Relaxed surfaces of CsLi11O24Nb12 (P-3)

Miller indices refer to the conventional cell with roughly a = 5.0 Å, c = 23.1 Å. A slab's termination, or an adsorbate's site, needn't be the most stable one. Unless it was free, the lattice is the bulk crystal's, which may come from another functional.

A (0001) slab (2 Cs, 22 Li, 24 Nb and 48 O atoms), relaxed in r2SCAN:
96
Lattice="5.0465 0 0 0 8.7408 0 0 0 39.5291" pbc="T T F"
Cs 5.034 0.026 8.362
Li 0.018 3.074 9.741
Li 2.533 7.135 9.785
O 4.233 1.51 10.617
O 4.175 7.273 10.641
O 1.709 8.685 10.611
O 1.644 2.924 10.664
O 4.216 4.368 10.694
O 1.687 5.831 10.691
Nb 3.37 0.015 11.929
Nb 0.85 1.449 11.929
Nb 3.347 2.917 11.942
Nb 0.848 4.382 11.97
Nb 3.371 5.811 11.97
Nb 0.827 7.278 11.952
O 1.684 0.002 13.253
O 4.207 1.456 13.251
O 1.679 2.901 13.27
O 4.206 4.359 13.288
O 1.684 5.836 13.29
O 4.2 7.297 13.27
Li 5.041 0.003 14.539
Li 2.519 1.457 14.539
Li 5.044 2.909 14.539
Li 2.524 7.288 14.541
Li 2.529 4.367 14.556
Li 0.005 5.828 14.557
O 3.364 0.001 15.84
O 0.84 1.456 15.84
O 3.364 2.913 15.842
O 0.842 4.37 15.844
O 3.365 5.827 15.844
O 0.841 7.284 15.842
Nb 1.682 0 17.158
Nb 4.205 1.457 17.159
Nb 1.682 2.913 17.16
Nb 4.206 4.37 17.161
Nb 1.683 5.827 17.16
Nb 4.205 7.284 17.16
O 3.364 0 18.479
O 0.841 1.456 18.479
O 3.364 2.913 18.48
O 0.841 4.37 18.48
O 3.365 5.827 18.48
O 0.841 7.285 18.479
Li 0 0 19.764
Li 2.523 1.457 19.764
Li 0 2.913 19.765
Li 2.523 4.37 19.765
Li 0 5.827 19.765
Li 2.523 7.284 19.764
O 1.682 0 21.049
O 4.206 1.458 21.05
O 1.682 5.827 21.05
O 4.205 7.284 21.049
O 1.683 2.914 21.05
O 4.206 4.37 21.05
Nb 3.364 0 22.368
Nb 0.841 1.457 22.37
Nb 3.365 2.914 22.37
Nb 0.841 4.37 22.371
Nb 3.364 5.827 22.37
Nb 0.841 7.284 22.369
O 1.681 0 23.685
O 4.206 1.457 23.687
O 1.683 2.914 23.689
O 4.206 4.37 23.689
O 1.683 5.827 23.687
O 4.204 7.284 23.686
Li 5.041 0.003 24.973
Li 2.526 1.462 24.99
Li 0.004 2.914 24.99
Li 2.529 4.368 24.99
Li 5.045 5.823 24.988
Li 2.519 7.284 24.972
O 3.364 0.011 26.241
O 0.839 7.275 26.239
O 0.844 1.469 26.259
O 3.363 2.914 26.278
O 0.839 4.369 26.276
O 3.37 5.815 26.259
Nb 4.222 1.453 27.587
Nb 1.673 2.922 27.6
Nb 4.2 4.356 27.6
Nb 1.696 5.833 27.577
Nb 4.198 7.3 27.559
Nb 1.676 8.729 27.559
O 3.354 0.003 28.835
O 0.837 7.28 28.838
O 0.879 1.446 28.865
O 3.337 2.861 28.912
O 0.815 4.426 28.918
O 3.394 5.838 28.888
Li 5.037 5.976 29.744
Li 2.506 1.297 29.788
Cs 2.536 4.344 31.167

A (11-20) slab (5 Cs, 55 Li, 60 Nb and 120 O atoms), relaxed in r2SCAN:
240
Lattice="8.7408 0 0 0 23.1491 0 0 0 29.8638" pbc="T T F"
Nb 0.067 15.464 8.28
Nb 2.976 15.511 8.258
Nb 5.888 15.464 8.284
Nb 2.896 2.616 8.369
Nb 5.81 2.616 8.369
Nb 8.723 2.617 8.369
O 1.561 14.102 8.932
O 4.401 14.132 8.938
O 7.348 14.151 8.925
O 1.439 1.288 9.113
O 4.353 1.288 9.113
O 7.267 1.288 9.113
O 1.44 3.942 9.118
O 4.353 3.941 9.117
O 7.267 3.941 9.117
O 7.347 16.747 9.075
O 1.509 16.761 9.096
O 4.441 16.765 9.094
Cs 8.722 11.475 9.347
Li 5.716 9.613 9.681
Li 3.007 13.21 9.723
Li 0.044 18.022 10.031
Li 2.95 18.021 10.041
Li 5.861 18.026 10.031
Li 0.013 23.112 10.046
Li 2.926 23.112 10.046
Li 5.84 23.111 10.046
Li 2.878 5.255 10.079
Li 5.782 5.258 10.09
Li 8.689 5.261 10.08
O 4.363 9.036 10.688
O 7.147 9.058 10.652
Nb 1.502 15.348 10.725
Nb 4.445 15.36 10.724
Nb 7.344 15.358 10.71
Nb 1.439 2.613 10.794
Nb 4.353 2.612 10.794
Nb 7.266 2.612 10.794
O 1.398 6.51 10.801
O 4.326 6.461 10.834
O 7.224 6.469 10.829
O 1.395 9.133 10.786
O 1.48 19.246 10.785
O 4.392 19.247 10.786
O 7.307 19.245 10.783
O 1.471 21.875 10.79
O 4.385 21.875 10.79
O 7.299 21.874 10.79
Nb 2.862 7.83 11.493
Nb 8.671 7.841 11.494
O 0.035 14.026 11.54
O 2.973 14.04 11.466
O 5.912 14.043 11.548
Nb 0.018 20.556 11.51
Nb 2.932 20.557 11.511
Nb 5.846 20.556 11.51
O 2.897 1.304 11.628
O 5.811 1.303 11.628
O 8.725 1.304 11.628
O 2.893 3.917 11.632
O 5.808 3.914 11.633
O 8.722 3.919 11.632
Nb 5.772 7.794 11.563
O 0.057 16.64 11.596
O 2.968 16.638 11.583
O 5.887 16.647 11.598
Cs 4.398 11.53 12.25
Li 1.412 5.281 12.431
Li 4.319 5.257 12.441
Li 7.253 5.259 12.44
Li 1.39 10 12.371
Li 7.348 13.169 12.351
Li 1.49 17.972 12.392
Li 4.408 17.974 12.394
Li 7.319 17.967 12.39
Li 1.459 23.117 12.411
Li 4.374 23.117 12.411
Li 7.287 23.117 12.411
O 2.846 6.54 13.228
O 8.694 6.544 13.226
O 2.834 9.125 13.184
O 8.701 9.125 13.182
Nb 2.97 15.307 13.24
O 0.02 19.245 13.2
O 2.933 19.246 13.2
O 5.847 19.246 13.201
O 0.017 21.846 13.211
O 2.93 21.846 13.211
O 5.844 21.846 13.211
Nb 2.895 2.612 13.311
Nb 5.809 2.612 13.311
Nb 8.723 2.612 13.311
O 5.774 6.526 13.267
O 5.774 9.114 13.251
Nb 0.069 15.305 13.262
Nb 5.873 15.312 13.267
O 7.333 13.996 14.047
Nb 1.475 20.541 14.045
Nb 4.389 20.542 14.046
Nb 7.302 20.542 14.045
O 1.44 1.287 14.137
O 4.354 1.287 14.136
O 7.268 1.287 14.137
O 1.437 3.936 14.142
O 4.349 3.936 14.141
O 7.265 3.936 14.142
Nb 1.402 7.849 14.08
Nb 4.296 7.84 14.071
Nb 7.244 7.842 14.069
O 1.546 13.994 14.105
O 4.404 13.999 14.11
O 1.513 16.627 14.099
O 4.423 16.631 14.1
O 7.341 16.626 14.101
Li 0 0 14.932
Li 2.914 0 14.932
Li 5.827 0 14.932
Li 5.789 5.243 14.949
Li 5.759 9.983 14.913
Cs 0 11.575 14.932
Li 0.034 17.915 14.911
Li 2.952 17.907 14.914
Li 5.87 17.917 14.913
Li 2.871 5.232 14.95
Li 8.707 5.234 14.953
Li 2.982 13.166 14.951
O 1.475 19.213 15.722
O 4.392 19.213 15.722
O 7.304 19.213 15.721
O 1.473 21.862 15.727
O 4.387 21.862 15.727
O 7.301 21.863 15.727
Nb 1.439 2.607 15.819
Nb 4.352 2.607 15.818
Nb 7.266 2.608 15.818
O 1.4 6.523 15.763
O 4.318 6.518 15.764
O 7.228 6.523 15.765
O 1.408 9.153 15.817
O 4.337 9.15 15.754
O 7.195 9.155 15.759
Nb 1.497 15.307 15.794
Nb 4.445 15.309 15.793
Nb 7.339 15.3 15.784
Nb 2.868 7.838 16.597
Nb 5.771 7.842 16.624
Nb 8.671 7.844 16.602
O 2.967 14.035 16.613
O 0.046 16.605 16.638
O 2.967 16.623 16.597
O 5.894 16.609 16.636
Nb 0.018 20.537 16.553
Nb 2.932 20.537 16.553
Nb 5.846 20.537 16.553
O 2.897 1.303 16.653
O 5.811 1.303 16.652
O 8.724 1.303 16.653
O 2.894 3.903 16.663
O 5.807 3.903 16.664
O 8.721 3.904 16.664
O 0.039 14.024 16.682
O 5.907 14.024 16.68
Li 1.488 17.89 17.424
Li 4.421 17.892 17.423
Li 7.329 17.868 17.433
Li 1.454 0.032 17.453
Li 4.367 0.032 17.453
Li 7.281 0.032 17.453
Li 1.421 5.182 17.474
Li 4.333 5.175 17.47
Li 7.251 5.177 17.471
Li 1.393 9.98 17.512
Li 7.35 13.15 17.492
Cs 4.342 11.619 17.614
O 0.018 19.23 18.232
O 2.933 19.235 18.23
O 5.848 19.232 18.232
O 0.016 21.845 18.236
O 2.93 21.846 18.236
O 5.844 21.845 18.236
O 2.853 6.502 18.266
O 5.773 6.511 18.281
O 8.683 6.51 18.268
O 2.828 9.106 18.316
O 8.706 9.123 18.324
Nb 2.969 15.355 18.301
Nb 2.895 2.593 18.353
Nb 5.809 2.592 18.353
Nb 8.723 2.593 18.354
O 5.768 9.109 18.398
Nb 0.069 15.309 18.37
Nb 5.879 15.319 18.371
O 1.517 16.68 19.035
O 4.415 16.688 19.029
O 1.442 1.275 19.074
O 4.356 1.274 19.074
O 7.27 1.274 19.074
O 1.434 3.904 19.081
O 4.348 3.902 19.078
O 7.261 3.903 19.078
Nb 4.295 7.789 19.139
Nb 7.239 7.801 19.139
O 7.346 14.016 19.078
O 7.343 16.639 19.063
Nb 1.474 20.537 19.07
Nb 4.388 20.537 19.069
Nb 7.302 20.536 19.07
Nb 1.397 7.791 19.154
O 1.593 14.091 19.212
O 4.378 14.113 19.175
Li 2.901 0.038 19.817
Li 5.815 0.037 19.818
Li 8.728 0.037 19.818
Li 2.88 5.123 19.832
Li 5.791 5.128 19.822
Li 8.696 5.127 19.833
Li 0.052 17.888 19.784
Li 2.959 17.891 19.774
Li 5.863 17.894 19.785
Li 5.734 9.939 20.141
Li 3.024 13.536 20.183
Cs 0.019 11.674 20.516
O 1.474 19.208 20.747
O 4.388 19.208 20.746
O 7.301 19.207 20.746
O 1.394 6.402 20.789
O 4.3 6.384 20.77
O 7.232 6.388 20.767
O 1.474 21.861 20.751
O 4.388 21.861 20.751
O 7.302 21.861 20.751
O 1.392 8.998 20.939
O 4.34 9.017 20.925
O 7.18 9.047 20.931
Nb 0.017 20.532 21.495
Nb 2.931 20.533 21.495
Nb 5.845 20.533 21.495
Nb 5.765 7.638 21.605
Nb 2.853 7.685 21.579
Nb 8.674 7.685 21.584

A (2-1-11) slab (5 Cs, 55 Li, 60 Nb and 120 O atoms), relaxed in r2SCAN with the first 129 atoms held:
240
Lattice="8.7408 0 0 4.3704 23.2862 0 0 0 31.4787" pbc="T T F"
O 1.457 0.275 12.534
O 4.37 0.275 12.534
O 7.284 0.275 12.534
O 2.884 8.164 12.537
O 8.765 8.165 12.527
O 5.833 8.159 12.579
Li 4.37 17.013 12.666
Li 7.284 17.006 12.666
Li 10.198 17.014 12.667
O 1.457 2.9 12.821
O 4.37 2.9 12.82
O 7.284 2.9 12.82
Nb 4.358 6.77 13.237
Nb 7.295 6.77 13.234
Nb 2.912 14.331 13.207
Nb 5.816 14.328 13.228
Nb 8.753 14.329 13.225
Li 4.37 22.193 13.231
Li 7.284 22.193 13.231
Li 10.198 22.192 13.231
Nb 1.458 6.768 13.255
O 5.827 18.199 13.642
O 8.741 18.199 13.642
O 11.654 18.199 13.641
Li 2.914 4.085 13.795
Li 5.827 4.093 13.796
Li 8.741 4.086 13.795
O 4.347 12.934 13.935
O 7.278 12.939 13.883
O 10.227 12.935 13.924
O 5.827 20.824 13.928
O 8.741 20.824 13.928
O 11.654 20.824 13.928
O 4.366 15.552 14.201
O 7.284 15.552 14.195
O 10.201 15.552 14.202
Nb 1.457 1.405 14.35
Nb 4.37 1.405 14.349
Nb 7.284 1.405 14.349
Li 5.827 8.8 14.309
Cs 8.741 10.413 14.485
Nb 4.37 19.42 14.621
Nb 7.284 19.42 14.621
Nb 10.198 19.42 14.621
Li 2.914 12.025 14.661
O 1.456 5.273 14.775
O 4.374 5.274 14.769
O 7.28 5.274 14.769
O 0 0.001 15.042
O 2.914 0.001 15.042
O 5.827 0.001 15.042
O 4.394 7.892 15.036
O 7.254 7.89 15.046
O 10.204 7.886 15.087
Li 5.827 16.741 15.175
Li 8.741 16.74 15.175
Li 11.654 16.733 15.174
O 2.914 2.627 15.328
O 5.827 2.627 15.329
O 8.741 2.627 15.328
Nb 2.924 6.497 15.743
Nb 8.729 6.497 15.745
Nb 4.383 14.055 15.734
Nb 7.283 14.057 15.715
Nb 10.187 14.055 15.736
Li 5.827 21.919 15.739
Li 8.741 21.919 15.739
Li 11.654 21.919 15.739
Nb 5.829 6.495 15.764
O 7.284 17.925 16.15
O 4.371 17.925 16.15
O 10.197 17.925 16.15
Li 1.457 3.819 16.305
Li 4.37 3.812 16.304
Li 7.284 3.811 16.304
O 2.908 12.666 16.392
O 5.857 12.662 16.433
O 8.717 12.66 16.443
O 4.37 20.551 16.436
O 7.284 20.551 16.436
O 10.198 20.551 16.436
O 2.914 15.279 16.703
O 5.831 15.278 16.71
O 8.737 15.278 16.71
Li 10.198 8.527 16.818
Nb 2.914 1.132 16.858
Nb 5.827 1.132 16.858
Nb 8.741 1.132 16.858
Cs 4.37 10.139 16.994
Nb 5.827 19.147 17.129
Nb 8.741 19.147 17.129
Nb 11.654 19.147 17.129
Li 7.284 11.752 17.169
O 2.91 5 17.277
O 5.827 5 17.284
O 8.745 5 17.278
O 8.765 7.618 17.544
O 2.884 7.617 17.554
O 5.833 7.613 17.595
O 5.827 23.014 17.551
O 8.741 23.014 17.551
O 11.654 23.014 17.551
Li 4.37 16.466 17.683
Li 7.284 16.459 17.682
Li 10.198 16.467 17.683
O 1.457 2.353 17.837
O 4.37 2.353 17.837
O 7.284 2.353 17.837
Nb 2.912 13.784 18.224
Nb 5.816 13.782 18.245
Nb 8.753 13.782 18.242
Li 4.37 21.646 18.248
Li 7.284 21.646 18.248
Li 10.198 21.646 18.248
Nb 1.458 6.221 18.272
Nb 4.358 6.223 18.253
Nb 7.295 6.224 18.251
O 5.827 17.652 18.659
O 8.741 17.652 18.659
O 11.654 17.652 18.658
Li 2.914 3.538 18.812
Li 5.827 3.546 18.813
Li 8.741 3.539 18.812
O 7.278 12.393 18.9
O 10.227 12.388 18.941
O 5.827 20.277 18.945
O 8.741 20.277 18.945
O 11.654 20.277 18.945
O 4.347 12.387 18.951
Nb 2.903 15.115 8.282
Nb 5.805 15.089 8.295
Nb 8.741 15.096 8.291
Cs 8.363 11.229 8.75
O 10.217 13.641 8.77
O 4.326 13.673 8.784
O 7.268 13.719 8.753
O 7.273 16.258 9.246
O 4.366 16.259 9.264
O 10.187 16.26 9.267
Nb 1.457 1.943 9.445
Nb 4.37 1.943 9.445
Nb 7.284 1.943 9.445
Li 2.922 12.611 9.467
O 2.914 0.542 10.042
O 5.827 0.542 10.042
O 8.741 0.542 10.041
O 2.914 3.178 10.33
O 5.827 3.179 10.33
O 8.741 3.179 10.33
Li 5.823 17.388 10.343
Li 8.744 17.387 10.345
Li 11.652 17.379 10.349
Nb 4.381 14.658 10.71
Nb 7.278 14.675 10.694
Nb 10.18 14.653 10.709
Li 5.827 22.39 10.873
Li 8.741 22.39 10.873
Li 11.655 22.39 10.873
O 4.37 18.49 11.24
O 7.284 18.49 11.239
O 10.198 18.491 11.24
O 2.914 13.276 11.297
O 5.86 13.259 11.374
O 8.706 13.259 11.358
Li 1.456 4.419 11.478
Li 4.373 4.418 11.474
Li 7.282 4.418 11.475
O 4.371 21.091 11.516
O 7.284 21.091 11.516
O 10.197 21.091 11.516
Li 10.18 8.9 11.698
Cs 4.459 10.516 11.686
O 5.825 15.838 11.724
O 8.739 15.837 11.721
O 11.65 15.831 11.71
Nb 2.914 1.679 11.85
Nb 5.827 1.679 11.85
Nb 8.741 1.679 11.85
Li 7.302 12.296 12.109
Nb 5.827 19.708 12.106
Nb 8.741 19.708 12.106
Nb 11.654 19.708 12.106
O 2.907 5.529 12.371
O 5.827 5.533 12.373
O 8.748 5.527 12.374
O 4.362 15.022 19.103
O 7.285 15.017 19.105
O 10.205 15.02 19.109
Nb 1.457 0.846 19.374
Nb 4.371 0.847 19.374
Nb 7.284 0.847 19.374
Li 5.787 8.255 19.422
Nb 4.37 18.873 19.629
Nb 7.284 18.873 19.629
Nb 10.198 18.873 19.629
O 1.457 4.722 19.774
O 4.372 4.713 19.759
O 7.287 4.719 19.761
Li 2.944 11.661 19.753
Cs 8.535 10.099 20.021
Li 5.829 16.14 20.011
Li 8.738 16.142 20.01
Li 11.657 16.141 20.006
O 4.37 22.749 19.964
O 7.284 22.748 19.963
O 10.198 22.749 19.963
O 4.388 7.275 20.094
O 7.256 7.298 20.091
O 2.913 2.064 20.241
O 5.827 2.065 20.243
O 8.742 2.065 20.241
O 1.458 7.291 20.182
Li 5.828 21.45 20.607
Li 8.741 21.451 20.606
Li 11.655 21.451 20.606
Nb 2.93 5.898 20.765
Nb 5.828 5.89 20.781
Nb 8.731 5.905 20.767
Li 1.458 3.178 21.129
Li 4.365 3.173 21.138
Li 7.29 3.177 21.141
O 4.37 17.371 21.146
O 7.284 17.371 21.146
O 10.197 17.371 21.146
O 4.37 20.01 21.436
O 7.284 20.01 21.436
O 10.198 20.01 21.436
Li 1.511 7.927 22.03
Nb 5.827 18.608 22.033
Nb 8.741 18.609 22.033
Nb 11.654 18.609 22.033
O 2.927 4.307 22.232
O 8.734 4.315 22.234
O 5.836 4.32 22.255
O 5.831 6.848 22.677
O 2.883 6.879 22.689
O 8.8 6.901 22.679
Nb 1.463 5.448 23.197
Nb 4.38 5.502 23.178
Nb 7.29 5.515 23.176

A (11-22) slab (5 Cs, 55 Li, 60 Nb and 120 O atoms), relaxed in r2SCAN:
240
Lattice="8.7408 0 0 0 23.6927 0 0 0 30.6386" pbc="T T F"
Cs 3.159 11.593 7.484
Li 8.511 16.208 7.845
Nb 2.905 3.172 8.331
Nb 5.818 3.179 8.331
Nb 8.732 3.177 8.33
O 1.45 4.631 8.754
O 4.359 4.633 8.755
O 7.276 4.64 8.756
O 7.327 16.686 9.077
O 4.396 9.89 9.213
O 1.411 9.995 9.247
O 1.446 2.055 9.362
O 4.363 2.056 9.362
O 7.275 2.059 9.36
Li 2.901 6.11 9.4
Li 8.722 6.15 9.371
Li 5.807 6.163 9.387
O 1.448 7.453 9.837
O 7.258 7.565 9.771
O 4.341 7.433 9.887
Nb 2.905 8.9 10.243
Nb 0.021 8.944 10.269
Nb 5.752 8.969 10.282
Nb 0.037 16.868 10.534
Nb 2.939 16.9 10.505
Nb 5.873 16.866 10.498
Li 0.003 0.989 10.573
Li 2.916 0.988 10.574
Li 5.829 0.989 10.572
Li 1.467 11.294 10.553
Nb 1.447 3.731 10.695
Nb 4.362 3.731 10.696
Nb 7.275 3.734 10.694
O 4.433 18.283 11.047
O 1.462 18.295 11.065
O 7.316 18.332 11.112
O 2.902 5.185 11.216
O 5.822 5.195 11.212
O 8.728 5.198 11.21
O 0.013 10.593 11.547
O 1.517 15.726 11.532
O 4.398 15.748 11.491
O 7.307 15.753 11.547
O 2.863 10.561 11.558
O 5.79 10.59 11.593
O 1.466 23.655 11.576
O 4.379 23.655 11.576
O 7.293 23.656 11.577
Li 1.442 6.665 11.705
Li 4.352 6.658 11.716
Li 7.26 6.687 11.697
Li 0.006 19.735 11.706
Li 2.933 19.745 11.726
Li 5.873 19.735 11.704
O 2.905 2.65 11.808
O 5.82 2.653 11.807
O 8.731 2.653 11.807
O 2.876 8.082 12.217
O 5.812 8.095 12.208
O 8.71 8.096 12.204
O 1.471 21.099 12.17
O 4.384 21.098 12.169
O 7.299 21.103 12.174
Cs 8.578 13.423 12.473
Li 2.987 14.999 12.452
Nb 0.011 22.539 12.58
Nb 2.925 22.538 12.58
Nb 5.838 22.538 12.58
Nb 1.432 9.569 12.737
Nb 4.323 9.557 12.715
Nb 7.264 9.579 12.7
Li 1.459 1.538 12.872
Li 4.373 1.538 12.872
Li 7.286 1.539 12.871
Li 5.718 11.871 12.922
Nb 1.483 17.309 12.988
Nb 4.425 17.313 12.975
Nb 7.32 17.32 12.979
Nb 2.904 4.307 13.147
Nb 5.819 4.311 13.146
Nb 8.731 4.312 13.146
O 2.95 18.758 13.53
O 5.862 18.766 13.544
O 0.04 18.761 13.551
O 1.446 5.787 13.652
O 4.359 5.788 13.652
O 7.274 5.79 13.652
O 0.01 0.492 13.939
O 2.923 0.491 13.939
O 5.836 0.492 13.939
O 4.357 11.229 14.038
O 7.195 11.249 14.03
O 2.953 16.181 13.992
Li 1.477 20.219 14.019
Li 4.393 20.221 14.019
Li 7.309 20.22 14.028
O 1.425 11.249 14.096
O 0.015 16.202 14.083
O 5.898 16.21 14.081
Li 2.892 7.233 14.161
Li 8.715 7.241 14.16
Li 5.811 7.251 14.159
O 1.447 3.212 14.254
O 4.363 3.212 14.254
O 7.275 3.213 14.253
O 0.012 21.653 14.526
O 2.925 21.653 14.525
O 5.839 21.654 14.526
O 1.417 8.677 14.666
O 4.345 8.675 14.662
O 7.243 8.688 14.652
Nb 7.295 23.109 15.05
Li 7.347 15.548 15.099
Nb 1.467 23.108 15.05
Nb 4.38 23.108 15.05
Nb 2.889 10.152 15.172
Nb 5.79 10.17 15.189
Nb 8.686 10.164 15.167
Li 0 2.15 15.319
Li 2.914 2.149 15.32
Li 5.827 2.15 15.318
Cs 4.37 13.996 15.319
Nb 2.951 17.822 15.449
Li 1.394 12.444 15.54
Nb 0.055 17.829 15.472
Nb 5.852 17.84 15.467
Nb 1.446 4.884 15.589
Nb 4.36 4.884 15.589
Nb 7.273 4.885 15.588
O 1.498 19.305 15.986
O 4.395 19.318 15.977
O 7.324 19.315 15.972
O 2.902 6.338 16.112
O 5.816 6.339 16.114
O 8.729 6.339 16.112
O 1.466 1.086 16.385
O 4.378 1.087 16.384
O 7.294 1.088 16.384
O 7.316 16.744 16.543
Li 2.93 20.742 16.479
Li 0.025 20.751 16.478
Li 5.849 20.759 16.478
Li 1.432 7.772 16.611
Li 4.348 7.771 16.619
Li 7.264 7.773 16.62
O 2.843 11.782 16.558
O 5.788 11.811 16.647
O 8.725 11.791 16.556
O 1.546 16.744 16.609
O 4.384 16.764 16.601
O 2.904 3.807 16.7
O 5.818 3.808 16.7
O 8.731 3.807 16.7
O 1.467 22.202 16.986
O 4.381 22.205 16.987
O 7.295 22.205 16.987
O 2.879 9.227 17.095
O 5.791 9.234 17.109
O 8.701 9.232 17.088
Nb 0.01 23.681 17.493
Nb 2.922 23.681 17.492
Nb 5.837 23.685 17.491
Nb 1.421 10.672 17.659
Nb 4.316 10.68 17.664
Nb 7.257 10.683 17.651
Li 3.023 16.121 17.716
Li 1.455 2.761 17.767
Li 4.368 2.762 17.767
Li 7.282 2.762 17.766
Nb 1.477 18.413 17.938
Nb 4.418 18.435 17.923
Nb 7.308 18.423 17.902
Nb 2.903 5.454 18.058
Nb 5.816 5.454 18.059
Nb 8.729 5.454 18.058
Li 5.754 12.993 18.187
Cs 0.163 14.569 18.166
O 0.031 19.896 18.435
O 2.928 19.897 18.431
O 5.865 19.91 18.422
O 1.442 6.889 18.465
O 4.357 6.894 18.47
O 7.27 6.894 18.469
O 0.01 1.646 18.832
O 2.92 1.646 18.832
O 5.835 1.65 18.831
Li 5.808 8.247 18.912
Li 2.868 8.257 18.934
Li 8.734 8.257 18.932
Li 1.481 21.305 18.942
Li 4.388 21.334 18.923
Li 7.299 21.327 18.934
O 2.951 17.402 19.045
O 1.448 4.336 19.062
O 4.362 4.337 19.062
O 7.275 4.337 19.062
O 1.434 12.24 19.091
O 4.343 12.244 19.148
O 7.224 12.266 19.106
O 5.877 17.432 19.081
O 8.727 17.399 19.092
O 0.013 22.795 19.429
O 2.919 22.797 19.427
O 5.839 22.807 19.422
O 1.425 9.661 19.526
O 4.308 9.709 19.592
O 7.278 9.698 19.573
Nb 1.466 0.565 19.944
Nb 4.379 0.568 19.943
Nb 7.294 0.569 19.943
Li 2.911 3.31 20.066
Li 5.825 3.312 20.064
Li 8.738 3.311 20.066
Nb 2.868 11.126 20.14
Nb 5.802 11.092 20.133
Nb 8.704 11.125 20.104
Li 7.274 16.698 20.085
Nb 2.988 19.023 20.357
Nb 8.719 19.049 20.37
Nb 5.836 19.092 20.395
O 7.293 20.539 20.802
O 4.4 20.559 20.751
O 1.483 20.427 20.868
Li 5.839 21.883 21.239
O 1.466 2.241 21.279
O 4.378 2.243 21.277
O 7.295 2.244 21.277
Li 0.019 21.842 21.267
Li 2.934 21.829 21.252
O 7.33 17.997 21.392
O 4.345 18.102 21.426
O 1.414 11.306 21.562
O 1.465 23.352 21.883
O 4.382 23.36 21.884
O 7.291 23.361 21.885
Nb 0.009 1.123 22.308
Nb 2.923 1.121 22.308
Nb 5.836 1.127 22.307
Li 0.229 11.784 22.794
Cs 5.582 16.4 23.154
